Relaxed structures from a DFT study of interstitial Mn in SiGe (F-43m)

They can include metastable forms and reference structures, such as a clean host or a free molecule. Learned potentials proposed many of the starting structures, and made any amorphous part.

A periodic cell (Ge128MnSi128, net moment 3 μB), relaxed in DD-r2SCAN (7.7% exact exchange):
257
Lattice="-11.0769 11.0769 11.0769 11.0769 -11.0769 11.0769 11.0769 11.0769 -11.0769" pbc="T T T"
Ge 8.308 8.307 -8.301
Ge 11.076 11.073 -8.31
Si 9.693 6.922 -6.919
Si 6.932 9.683 -6.906
Si 12.461 9.69 -6.924
Si 9.695 12.452 -6.919
Ge 8.308 5.537 -5.536
Ge 13.847 5.539 -5.538
Ge 5.541 8.303 -5.53
Ge 11.078 8.307 -5.536
Ge 8.312 11.074 -5.53
Ge 5.535 13.852 -5.531
Si 4.154 4.154 -4.154
Si 9.693 4.152 -4.151
Si 15.239 4.157 -4.157
Si 12.462 6.922 -4.151
Si 4.153 9.693 -4.153
Si 6.921 12.461 -4.153
Si 6.924 6.918 -4.147
Si 9.696 9.691 -4.147
Si 4.153 15.236 -4.147
Ge 2.77 2.769 -2.77
Ge 8.307 2.769 -2.768
Ge 5.537 5.536 -2.766
Ge 11.08 5.535 -2.767
Ge 2.769 8.309 -2.769
Ge 8.311 8.304 -2.766
Ge 5.54 11.075 -2.768
Ge 2.772 13.842 -2.767
Ge 8.306 13.846 -2.769
Si 4.153 1.385 -1.384
Si 9.691 1.384 -1.383
Si 15.203 1.412 -1.359
Si 12.465 4.15 -1.379
Si 6.922 4.153 -1.382
Si 4.152 6.923 -1.384
Si 9.694 6.92 -1.381
Si 1.385 9.695 -1.384
Si 6.925 9.69 -1.383
Si 4.156 12.459 -1.383
Si 1.391 15.224 -1.382
Si 6.92 15.23 -1.384
Ge 2.769 0 0.001
Ge 13.77 0.005 0.005
Ge 5.537 2.769 0.001
Ge 11.069 2.775 0.003
Ge 16.61 2.845 0.005
Ge 2.767 5.537 -0.001
Ge 8.303 5.542 0.002
Ge 13.84 5.546 0.003
Ge 0.002 8.311 0.001
Ge 5.536 8.309 0.001
Ge 11.073 8.312 0.002
Ge 2.769 11.078 0.001
Ge 8.306 11.079 0.001
Ge 0 13.845 0.002
Ge 5.537 13.846 0.001
Ge 2.769 16.615 0.002
Ge 0.001 19.385 0.004
Si 4.153 -1.384 1.386
Si 9.691 -1.384 1.385
Si 15.203 -1.359 1.412
Si 1.382 1.383 1.384
Si 6.921 1.382 1.382
Si 12.443 1.401 1.401
Si 17.974 1.412 1.412
Si 4.151 4.153 1.384
Si 9.685 4.159 1.385
Si 15.214 4.172 1.401
Si 1.384 6.923 1.384
Si 6.919 6.926 1.386
Si 12.456 6.93 1.385
Si -1.385 9.693 1.386
Si 4.152 9.693 1.385
Si 9.689 9.696 1.386
Si 1.384 12.461 1.387
Si 6.922 12.462 1.385
Si -1.384 15.23 1.386
Si 4.154 15.23 1.387
Si 1.385 17.998 1.386
Ge 2.77 -2.771 2.769
Ge 8.307 -2.768 2.769
Ge 5.537 0.001 2.769
Ge 11.069 0.003 2.775
Ge 16.61 0.005 2.845
Ge -2.755 2.771 2.772
Ge 2.767 2.769 2.769
Ge 8.305 2.765 2.766
Ge 13.837 2.777 2.778
Ge -0.001 5.539 2.768
Ge 5.536 5.538 2.769
Ge 11.074 5.541 2.768
Ge -2.771 8.308 2.769
Ge 2.769 8.306 2.768
Ge 8.305 8.31 2.77
Ge 0 11.076 2.771
Ge 5.537 11.077 2.769
Ge -2.768 13.845 2.769
Ge 2.769 13.846 2.772
Ge 0 16.615 2.772
Si 6.92 4.147 4.147
Si 4.154 -4.154 4.154
Si 9.693 -4.152 4.153
Si 15.239 -4.158 4.158
Si 6.922 -1.382 4.153
Si 12.465 -1.379 4.15
Si 4.151 1.384 4.154
Si 9.685 1.385 4.159
Si 15.214 1.401 4.172
Si 17.994 4.15 4.15
Si 1.382 4.153 4.153
Si 12.455 4.16 4.16
Si -1.387 6.922 4.153
Si 4.152 6.921 4.154
Si 9.691 6.924 4.152
Si 1.385 9.69 4.154
Si 6.921 9.694 4.155
Si -1.385 12.46 4.154
Si 4.154 12.46 4.156
Si -4.152 15.231 4.153
Si 1.385 15.23 4.156
Ge 8.308 -5.536 5.537
Ge 13.847 -5.538 5.539
Ge 5.537 -2.766 5.536
Ge 11.08 -2.767 5.535
Ge 2.767 -0.001 5.538
Ge 8.303 0.001 5.542
Ge 13.84 0.003 5.546
Ge -0.001 2.768 5.539
Ge 5.536 2.769 5.538
Ge 11.074 2.768 5.541
Ge -2.772 5.535 5.535
Ge 2.766 5.538 5.538
Ge 8.309 5.527 5.528
Ge 13.847 5.541 5.541
Ge -5.541 8.312 5.542
Ge -0.003 8.307 5.537
Ge 5.535 8.309 5.538
Ge 11.087 8.306 5.528
Ge -2.773 11.077 5.536
Ge 2.771 11.073 5.539
Ge 8.306 11.08 5.538
Ge -5.538 13.848 5.538
Ge -0.001 13.845 5.539
Ge 5.542 13.843 5.539
Si 9.693 -6.919 6.922
Si 12.462 -4.152 6.922
Si 6.924 -4.147 6.919
Si 4.152 -1.384 6.923
Si 9.694 -1.382 6.921
Si 1.384 1.384 6.923
Si 6.919 1.385 6.926
Si 12.456 1.385 6.93
Si -1.387 4.152 6.922
Si 4.152 4.153 6.922
Si 9.691 4.152 6.924
Si -4.157 6.92 6.921
Si 1.38 6.922 6.922
Si 6.916 6.904 6.905
Si 12.463 6.924 6.924
Si -6.925 9.696 6.926
Si -1.392 9.691 6.919
Si 4.151 9.687 6.93
Si 9.71 9.699 6.905
Si -4.155 12.462 6.923
Si 1.38 12.452 6.92
Si 6.927 12.463 6.93
Ge 8.308 -8.301 8.307
Ge 5.541 -5.53 8.303
Ge 11.078 -5.536 8.307
Ge 2.769 -2.769 8.309
Ge 8.311 -2.766 8.304
Ge 0.002 0 8.311
Ge 5.536 0 8.309
Ge 11.073 0.001 8.312
Ge 2.769 2.768 8.306
Ge 8.305 2.77 8.31
Ge -5.541 5.542 8.312
Ge -0.003 5.537 8.307
Ge 5.535 5.537 8.309
Ge 11.087 5.527 8.306
Ge -8.309 8.31 8.31
Ge -2.773 8.304 8.304
Ge 2.762 8.307 8.307
Ge 8.362 8.253 8.253
Ge -5.539 11.079 8.309
Ge -0.009 11.074 8.303
Ge 5.557 11.058 8.307
Ge 2.766 13.848 8.293
Si 6.995 9.62 9.62
Si 6.932 -6.907 9.683
Si 12.461 -6.924 9.69
Si 4.154 -4.153 9.694
Si 9.696 -4.147 9.691
Si 1.385 -1.384 9.695
Si 6.925 -1.384 9.69
Si -1.385 1.386 9.693
Si 4.152 1.385 9.693
Si 9.689 1.385 9.696
Si 1.385 4.154 9.69
Si 6.921 4.155 9.694
Si -6.925 6.926 9.696
Si -1.392 6.918 9.691
Si 4.151 6.93 9.688
Si 9.71 6.904 9.699
Si -9.694 9.694 9.694
Si -4.155 9.69 9.69
Si 1.368 9.683 9.683
Si 9.685 12.463 9.688
Ge 11.076 -8.311 11.073
Ge 8.312 -5.53 11.074
Ge 5.54 -2.768 11.075
Ge 2.769 0.001 11.078
Ge 8.306 0 11.079
Ge 0 2.771 11.076
Ge 5.537 2.769 11.078
Ge -2.773 5.536 11.078
Ge 2.771 5.539 11.073
Ge 8.306 5.537 11.08
Ge -5.539 8.309 11.079
Ge -0.009 8.303 11.074
Ge 5.557 8.307 11.058
Ge -2.771 11.075 11.075
Mn 5.548 11.066 11.067
Ge 8.308 11.058 11.058
Si 9.695 -6.92 12.453
Si 6.921 -4.153 12.461
Si 4.156 -1.383 12.459
Si 1.384 1.386 12.461
Si 6.922 1.385 12.463
Si -1.385 4.154 12.461
Si 4.154 4.156 12.461
Si -4.155 6.923 12.463
Si 1.38 6.919 12.453
Si 6.927 6.93 12.464
Si 9.685 9.687 12.464
Ge 2.772 -2.768 13.843
Ge 0 0.002 13.846
Ge 5.537 0.001 13.846
Ge -2.768 2.769 13.845
Ge 2.769 2.771 13.846
Ge -5.538 5.537 13.848
Ge -0.001 5.539 13.845
Ge 5.542 5.539 13.844
Ge 2.766 8.293 13.849
Ge 5.535 -5.531 13.852
Si 4.153 -4.147 15.236
Si 1.391 -1.382 15.224
Si 6.92 -1.384 15.23
Si -1.384 1.386 15.23
Si 4.154 1.386 15.231
Si -4.152 4.153 15.231
Si 1.385 4.156 15.23
Ge 2.769 0.002 16.615
Ge 0 2.771 16.615
Si 1.385 1.386 17.999
Ge 0.001 0.003 19.386

A periodic cell (Ge128MnSi128, charge +2, net moment 5 μB), relaxed in r2SCAN:
257
Lattice="-11.0934 11.0934 11.0934 11.0934 -11.0934 11.0934 11.0934 11.0934 -11.0934" pbc="T T T"
Si 9.709 9.703 -9.701
Ge 8.318 8.321 -8.317
Si 9.703 6.936 -6.929
Si 6.932 9.707 -6.93
Si 9.706 12.479 -6.933
Si 6.931 15.253 -6.933
Ge 8.317 5.547 -5.547
Ge 13.863 5.559 -5.549
Ge 5.546 8.32 -5.547
Ge 11.092 8.322 -5.547
Ge 8.319 11.093 -5.547
Ge 5.546 13.867 -5.547
Si 4.16 4.16 -4.161
Si 9.699 4.164 -4.156
Si 6.931 6.933 -4.161
Si 12.475 6.94 -4.156
Si 9.705 9.708 -4.161
Si 6.932 12.48 -4.163
Si 4.16 15.253 -4.161
Si 15.233 4.177 -4.141
Ge 2.777 2.774 -2.773
Ge 8.316 2.772 -2.774
Ge 13.855 2.783 -2.763
Ge 5.546 5.546 -2.776
Ge 11.09 5.549 -2.775
Ge 8.319 8.319 -2.778
Ge 5.545 11.093 -2.779
Ge 8.318 13.866 -2.776
Si 4.16 1.385 -1.387
Si 9.699 1.391 -1.383
Si 15.233 1.405 -1.369
Si 1.388 4.158 -1.389
Si 6.928 4.157 -1.39
Si 12.469 4.17 -1.377
Si 4.155 6.93 -1.393
Si 9.703 6.936 -1.389
Si 6.932 9.707 -1.395
Si 4.159 12.48 -1.395
Si 1.388 15.251 -1.389
Ge 2.774 0.001 0.001
Ge 8.317 -0.001 0.001
Ge 13.863 -0.002 0.013
Ge 19.415 0.002 0.013
Ge 0.007 2.778 0.009
Ge 5.546 2.771 -0.001
Ge 11.09 2.772 0.002
Ge 16.641 2.776 0.013
Ge 2.773 5.544 -0.002
Ge 8.324 5.538 -0.009
Ge 13.867 5.549 0.002
Ge 5.548 8.318 -0.013
Ge 11.101 8.315 -0.009
Ge 2.77 11.096 -0.013
Ge 8.321 11.091 -0.013
Ge 5.543 13.869 -0.013
Ge 2.767 16.649 -0.009
Ge 0.001 19.415 0.002
Si 4.16 -1.386 1.387
Si 9.703 -1.383 1.39
Si 15.253 -1.386 1.395
Si 1.388 1.383 1.39
Si 6.931 1.386 1.387
Si 12.475 1.391 1.393
Si 18.025 1.386 1.395
Si -1.39 4.158 1.389
Si 4.155 4.154 1.383
Si 9.703 4.158 1.389
Si 15.248 4.164 1.393
Si 1.376 6.924 1.377
Si 6.919 6.916 1.369
Si 12.481 6.936 1.389
Si 4.14 9.688 1.37
Si 9.723 9.72 1.369
Si 1.368 12.467 1.369
Si 6.951 12.499 1.37
Si -1.39 15.251 1.389
Si 4.172 15.271 1.369
Si 1.388 18.029 1.389
Ge 8.374 8.265 2.718
Ge 5.546 11.093 2.721
Ge 2.717 13.922 2.718
Ge 2.772 -2.769 2.773
Ge 8.318 -2.77 2.774
Ge 13.865 -2.774 2.778
Ge -0.001 0.001 2.776
Ge 5.545 0 2.773
Ge 11.092 -0.001 2.776
Ge 16.639 0 2.779
Ge -2.774 2.774 2.778
Ge 2.773 2.77 2.774
Ge 8.319 2.769 2.773
Ge 13.867 2.772 2.776
Ge -0.003 5.544 2.775
Ge 5.548 5.534 2.771
Ge 11.101 5.538 2.768
Ge 2.762 8.31 2.763
Ge -0.014 11.095 2.771
Ge -0.01 16.649 2.768
Si 4.14 6.916 4.141
Si 1.368 9.688 4.141
Si 6.987 9.652 4.105
Si 4.104 12.535 4.105
Si 4.159 -4.151 4.161
Si 9.709 -4.154 4.156
Si 15.254 -4.16 4.161
Si 1.386 -1.386 4.161
Si 6.932 -1.384 4.16
Si 12.479 -1.385 4.161
Si 4.159 1.384 4.16
Si 9.706 1.386 4.161
Si 15.252 1.387 4.163
Si 1.382 4.154 4.156
Si 6.932 4.151 4.161
Si 12.482 4.157 4.164
Si -1.394 6.93 4.156
Si 9.723 6.916 4.173
Si -1.397 12.48 4.161
Si -4.162 15.253 4.161
Si 1.368 15.271 4.173
Ge 8.321 -5.534 5.549
Ge 13.868 -5.546 5.547
Ge 5.546 -2.767 5.547
Ge 11.093 -2.771 5.547
Ge 2.772 0 5.547
Ge 8.319 0 5.547
Ge 13.865 0 5.547
Ge -0.002 2.771 5.547
Ge 5.545 2.767 5.547
Ge 11.093 2.771 5.546
Ge -2.777 5.546 5.547
Ge 2.77 5.534 5.549
Ge 8.321 5.534 5.545
Ge 13.868 5.546 5.546
Ge -5.548 8.32 5.547
Ge -0.014 8.318 5.549
Ge 5.546 8.267 5.547
Ge 11.105 8.318 5.545
Ge -2.781 11.093 5.547
Ge 2.719 11.093 5.547
Mn 5.545 11.093 5.546
Ge 8.372 11.094 5.547
Ge -5.548 13.867 5.547
Ge -0.014 13.869 5.545
Ge 5.546 13.92 5.547
Si 9.723 -6.916 6.92
Si 6.932 -4.151 6.933
Si 12.482 -4.157 6.929
Si 4.159 -1.384 6.934
Si 9.705 -1.386 6.932
Si 15.252 -1.387 6.93
Si 1.385 1.386 6.932
Si 6.932 1.384 6.934
Si 12.479 1.385 6.933
Si -1.391 4.157 6.929
Si 4.159 4.151 6.933
Si 9.709 4.154 6.937
Si -4.162 6.933 6.932
Si 1.368 6.916 6.92
Si 12.485 6.93 6.937
Si -6.932 9.706 6.934
Si -1.397 9.707 6.933
Si -4.164 12.48 6.934
Si 6.951 6.916 6.952
Si 4.104 9.652 6.988
Si 9.723 9.688 6.952
Si 1.368 12.499 6.952
Si 6.987 12.535 6.988
Ge 5.548 -5.534 8.322
Ge 11.101 -5.538 8.325
Ge 2.773 -2.77 8.319
Ge 8.319 -2.769 8.321
Ge 13.867 -2.772 8.317
Ge -0.001 -0.001 8.318
Ge 5.546 0 8.32
Ge 11.092 0.001 8.318
Ge 2.772 2.769 8.321
Ge 8.318 2.77 8.319
Ge 13.865 2.774 8.316
Ge -5.549 5.547 8.318
Ge -0.01 5.538 8.325
Ge 5.543 5.534 8.322
Ge 11.094 5.544 8.319
Ge -8.318 8.321 8.319
Ge -2.779 8.319 8.321
Ge 8.329 8.31 8.33
Ge -5.548 11.093 8.32
Ge -0.014 11.091 8.322
Ge 8.374 -8.265 8.375
Ge 2.717 8.265 8.375
Ge 5.546 11.093 8.373
Si 9.723 -9.72 9.724
Si 6.919 -6.916 9.724
Si 4.155 -4.154 9.71
Si 9.703 -4.158 9.704
Si 1.388 -1.382 9.704
Si 6.931 -1.386 9.707
Si 12.475 -1.391 9.701
Si -1.384 1.391 9.701
Si 4.16 1.386 9.707
Si 9.703 1.383 9.704
Si -4.157 4.164 9.701
Si 1.388 4.158 9.704
Si 6.936 4.154 9.71
Si -6.93 6.936 9.704
Si -1.39 6.936 9.704
Si 4.172 6.916 9.724
Si 9.715 6.924 9.716
Si -9.702 9.703 9.71
Si -4.162 9.708 9.707
Si 1.368 9.72 9.724
Si 6.951 9.688 9.724
Ge 8.324 -5.538 11.102
Ge 5.546 -2.771 11.094
Ge 11.09 -2.772 11.091
Ge 2.774 -0.001 11.093
Ge 8.317 0.001 11.093
Ge 0.001 2.772 11.091
Ge 5.545 2.771 11.094
Ge 11.084 2.778 11.085
Ge -2.776 5.549 11.091
Ge 2.767 5.538 11.102
Ge 8.318 5.544 11.096
Ge -5.549 8.322 11.093
Ge -0.01 8.315 11.102
Ge 5.543 8.318 11.106
Si 6.928 -4.157 12.483
Si 4.16 -1.385 12.48
Si 9.699 -1.391 12.476
Si 1.392 1.391 12.476
Si 6.931 1.385 12.48
Si -1.378 4.17 12.47
Si 4.163 4.157 12.483
Si -4.157 6.939 12.476
Si 1.388 6.936 12.482
Si 6.936 6.93 12.486
Ge 5.546 -5.546 13.869
Ge 2.777 -2.774 13.866
Ge 8.316 -2.772 13.868
Ge 0.012 -0.002 13.864
Ge 5.545 0 13.866
Ge -2.764 2.783 13.857
Ge 2.775 2.772 13.868
Ge 8.314 2.774 13.866
Ge 0.001 5.549 13.868
Ge 5.545 5.546 13.869
Ge -5.55 5.559 13.864
Si -1.371 1.405 15.235
Si -4.142 4.177 15.235
Si 1.392 4.164 15.249
Si 4.16 -4.16 15.255
Si 1.394 -1.386 15.254
Si 6.929 -1.387 15.253
Si 4.162 1.387 15.253
Ge 2.778 0 16.64
Ge 0.012 2.776 16.642
Si 1.394 1.386 18.026
Ge 0.012 0.002 19.416

A periodic cell (Ge128MnSi128, charge +1, net moment 4 μB), relaxed in r2SCAN:
257
Lattice="-11.0934 11.0934 11.0934 11.0934 -11.0934 11.0934 11.0934 11.0934 -11.0934" pbc="T T T"
Si 9.727 9.689 -9.69
Ge 8.327 8.314 -8.312
Si 9.713 6.928 -6.926
Si 6.949 9.689 -6.914
Si 9.709 12.472 -6.93
Ge 13.863 5.554 -5.553
Ge 8.319 5.546 -5.544
Ge 5.547 8.316 -5.535
Ge 11.095 8.322 -5.544
Ge 8.324 11.094 -5.537
Ge 5.546 13.871 -5.537
Si 4.163 4.157 -4.157
Si 9.704 4.159 -4.158
Si 15.262 4.174 -4.173
Si 6.935 6.928 -4.152
Si 12.481 6.936 -4.158
Si 4.16 9.707 -4.155
Si 9.71 9.705 -4.153
Si 6.932 12.48 -4.155
Si 4.157 15.257 -4.153
Ge 2.776 2.772 -2.772
Ge 8.318 2.774 -2.773
Ge 5.546 5.544 -2.769
Ge 11.086 5.554 -2.776
Ge 2.773 8.321 -2.77
Ge 8.318 8.321 -2.77
Ge 5.547 11.094 -2.77
Ge 2.773 13.866 -2.77
Si 4.162 1.387 -1.385
Si 9.702 1.386 -1.385
Si 15.216 1.469 -1.423
Si 1.393 4.164 -1.388
Si 6.933 4.159 -1.384
Si 12.466 4.174 -1.377
Si 4.161 6.935 -1.385
Si 9.703 6.936 -1.383
Si 1.387 9.709 -1.385
Si 6.933 9.708 -1.384
Si 4.16 12.481 -1.384
Si 1.389 15.251 -1.383
Ge 2.776 0 0.001
Mn 16.642 0.003 0.003
Ge 0.01 2.778 0
Ge 5.546 2.774 0.002
Ge 11.088 2.773 0
Ge 16.629 2.846 -0.01
Ge 2.776 5.549 0.001
Ge 8.319 5.547 0.001
Ge 13.861 5.558 0.001
Ge 0.001 8.323 0.001
Ge 5.547 8.321 0.001
Ge 11.09 8.324 0
Ge 2.773 11.094 0.001
Ge 8.32 11.095 0.001
Ge -0.001 13.867 0.001
Ge 5.548 13.867 0.001
Ge 2.777 16.638 0
Ge 0.011 19.409 0.001
Si 4.162 -1.386 1.388
Si 9.702 -1.386 1.386
Si 1.391 1.386 1.387
Si 6.932 1.385 1.385
Si 12.478 1.396 1.396
Si 18.035 1.394 1.394
Si 4.16 4.161 1.387
Si 9.705 4.161 1.389
Si 15.235 4.18 1.404
Si 1.385 6.932 1.385
Si 6.932 6.933 1.387
Si 12.474 6.941 1.389
Si -1.387 9.707 1.387
Si 4.158 9.705 1.386
Si 9.705 9.71 1.387
Si 1.386 12.48 1.387
Si 6.931 12.479 1.386
Si -1.386 15.252 1.389
Si 4.162 15.252 1.387
Si 1.394 18.021 1.389
Si 15.215 -1.424 1.469
Ge 2.776 -2.773 2.773
Ge 8.318 -2.773 2.774
Ge 0.01 0 2.778
Ge 5.546 0.002 2.774
Ge 11.088 0 2.773
Ge 16.629 -0.01 2.845
Ge -2.764 2.784 2.784
Ge 2.775 2.774 2.774
Ge 8.319 2.77 2.771
Ge 13.86 2.781 2.781
Ge -0.001 5.546 2.774
Ge 5.547 5.547 2.774
Ge 11.092 5.549 2.773
Ge -2.773 8.322 2.774
Ge 2.771 8.318 2.771
Ge 8.32 8.32 2.772
Ge 0 11.094 2.774
Ge 5.545 11.092 2.771
Ge 2.773 13.867 2.772
Ge 8.316 13.864 2.773
Ge 0.001 16.639 2.773
Si 4.163 -4.157 4.158
Si 9.704 -4.159 4.159
Si 15.262 -4.173 4.174
Si 1.393 -1.389 4.164
Si 6.933 -1.384 4.159
Si 12.466 -1.377 4.174
Si 4.16 1.387 4.161
Si 9.705 1.389 4.161
Si 15.235 1.403 4.18
Si 1.385 4.158 4.158
Si 6.931 4.155 4.156
Si 12.474 4.167 4.167
Si 18.018 4.163 4.163
Si -1.389 6.933 4.158
Si 4.156 6.932 4.158
Si 9.705 6.935 4.159
Si -4.16 9.707 4.161
Si 1.385 9.703 4.158
Si 6.932 9.708 4.157
Si -1.392 12.478 4.155
Si 4.16 12.48 4.157
Si -4.158 15.252 4.161
Si 1.387 15.252 4.159
Ge 8.319 -5.545 5.546
Ge 5.546 -2.769 5.545
Ge 2.776 0.001 5.549
Ge 8.319 0.001 5.547
Ge -0.001 2.774 5.547
Ge 5.547 2.773 5.547
Ge 11.092 2.773 5.549
Ge -2.773 5.546 5.547
Ge 2.772 5.545 5.545
Ge 8.323 5.537 5.538
Ge 13.868 5.549 5.549
Ge -5.547 8.323 5.549
Ge -0.002 8.319 5.545
Ge 5.546 8.321 5.541
Ge 11.1 8.317 5.541
Ge -2.774 11.094 5.547
Ge 2.774 11.093 5.541
Ge 8.319 11.093 5.543
Ge -5.546 13.867 5.547
Ge -0.01 13.87 5.538
Ge 5.546 13.866 5.543
Ge 13.863 -5.553 5.554
Ge 11.086 -2.776 5.554
Ge 13.862 0.001 5.558
Si 9.713 -6.926 6.928
Si 6.935 -4.153 6.929
Si 12.481 -4.158 6.936
Si 4.161 -1.385 6.935
Si 9.703 -1.383 6.937
Si 1.385 1.385 6.932
Si 6.933 1.387 6.934
Si 12.474 1.389 6.941
Si -1.389 4.158 6.933
Si 4.156 4.158 6.933
Si 9.705 4.158 6.935
Si -4.163 6.932 6.932
Si 1.38 6.928 6.928
Si 6.921 6.915 6.915
Si 12.482 6.935 6.935
Si -6.933 9.709 6.935
Si -1.389 9.703 6.933
Si 4.15 9.698 6.932
Si 9.72 9.716 6.921
Si -4.16 12.48 6.934
Si 1.368 12.469 6.915
Si 6.942 12.489 6.933
Ge 8.327 -8.312 8.315
Ge 5.547 -5.535 8.316
Ge 11.095 -5.544 8.322
Ge 2.773 -2.771 8.321
Ge 8.318 -2.771 8.321
Ge 0.001 0.001 8.323
Ge 5.547 0.001 8.321
Ge 11.09 0 8.325
Ge -2.773 2.774 8.322
Ge 2.771 2.771 8.319
Ge 8.32 2.772 8.321
Ge -5.547 5.548 8.323
Ge -0.002 5.545 8.32
Ge 5.546 5.541 8.321
Ge 11.1 5.54 8.318
Ge -8.318 8.321 8.321
Ge -2.776 8.318 8.319
Ge 2.767 8.314 8.314
Ge 8.359 8.272 8.272
Ge -5.547 11.094 8.321
Ge -0.007 11.093 8.321
Ge 5.544 11.092 8.308
Ge 2.724 13.907 8.271
Si 9.726 -9.69 9.689
Si 6.95 -6.914 9.69
Si 4.16 -4.155 9.708
Si 9.71 -4.153 9.705
Si 1.387 -1.385 9.709
Si 6.933 -1.385 9.708
Si -1.387 1.387 9.707
Si 4.158 1.386 9.705
Si 9.705 1.387 9.71
Si -4.16 4.161 9.707
Si 1.385 4.158 9.704
Si 6.932 4.156 9.708
Si -6.933 6.934 9.709
Si -1.389 6.932 9.704
Si 4.15 6.931 9.698
Si 9.72 6.92 9.716
Si -9.702 9.707 9.708
Si -4.162 9.705 9.705
Si 1.384 9.698 9.698
Si 7.016 9.671 9.671
Ge 8.324 -5.537 11.094
Ge 5.546 -2.77 11.094
Ge 2.773 0.001 11.095
Ge 8.32 0 11.095
Ge 0 2.773 11.094
Ge 5.545 2.77 11.092
Ge -2.774 5.547 11.094
Ge 2.774 5.541 11.093
Ge 8.319 5.542 11.094
Ge -5.547 8.321 11.095
Ge -0.007 8.321 11.093
Ge 5.544 8.308 11.092
Ge -2.777 11.092 11.092
Ge 2.761 11.092 11.092
Ge 8.394 11.083 11.083
Si 9.709 -6.931 12.472
Si 6.932 -4.155 12.48
Si 4.16 -1.385 12.481
Si 1.386 1.387 12.48
Si 6.931 1.386 12.479
Si -1.392 4.155 12.479
Si 4.16 4.156 12.48
Si -4.16 6.933 12.48
Si 1.368 6.915 12.469
Si 6.942 6.932 12.489
Ge 5.546 -5.537 13.871
Ge 2.773 -2.771 13.866
Ge -0.001 0.001 13.867
Ge 5.548 0 13.867
Ge 2.773 2.772 13.867
Ge 8.317 2.773 13.864
Ge -5.546 5.546 13.867
Ge -0.01 5.537 13.87
Ge 5.546 5.542 13.866
Ge 2.724 8.271 13.908
Si 4.157 -4.153 15.257
Si 1.389 -1.383 15.251
Si -1.386 1.389 15.252
Si 4.162 1.387 15.252
Si -4.158 4.161 15.252
Si 1.387 4.158 15.253
Ge 2.777 0 16.638
Ge 0.001 2.773 16.639
Si 1.394 1.389 18.022
Ge 0.011 0.001 19.409
